Relaxed crystal structures

KLaVO4 (P4/nmm), relaxed in r2SCAN+U:
{"group": "P4/nmm", "origin": 2, "cell": {"a": 3.855, "c": 13.066}, "sites": [["K", "2c", 0.25, 0.25, 0.6004], ["La", "2c", 0.25, 0.25, 0.8917], ["V", "2c", 0.25, 0.25, 0.2581], ["O", "4f", 0.75, 0.25, 0.2305], ["O", "2c", 0.25, 0.25, 0.0742], ["O", "2c", 0.25, 0.25, 0.387]]}

KYVO4 (P4/nmm), relaxed in r2SCAN+U:
{"group": "P4/nmm", "origin": 2, "cell": {"a": 3.822, "c": 12.853}, "sites": [["K", "2c", 0.25, 0.25, 0.6055], ["Y", "2c", 0.25, 0.25, 0.9093], ["V", "2c", 0.25, 0.25, 0.2578], ["O", "4f", 0.75, 0.25, 0.2202], ["O", "2a", 0.75, 0.25, 0], ["O", "2c", 0.25, 0.25, 0.3879]]}

KV2O5 (Cmme), relaxed in r2SCAN+U:
{"group": "Cmme", "cell": {"a": 9.225, "b": 9.238, "c": 6.215}, "sites": [["K", "4e", 0.25, 0.25, 0], ["V", "4b", 0.25, 0, 0.5], ["V", "4g", 0, 0.25, 0.4426], ["O", "4g", 0, 0.25, 0.7016], ["O", "16o", 0.1429, 0.1076, 0.3416]]}
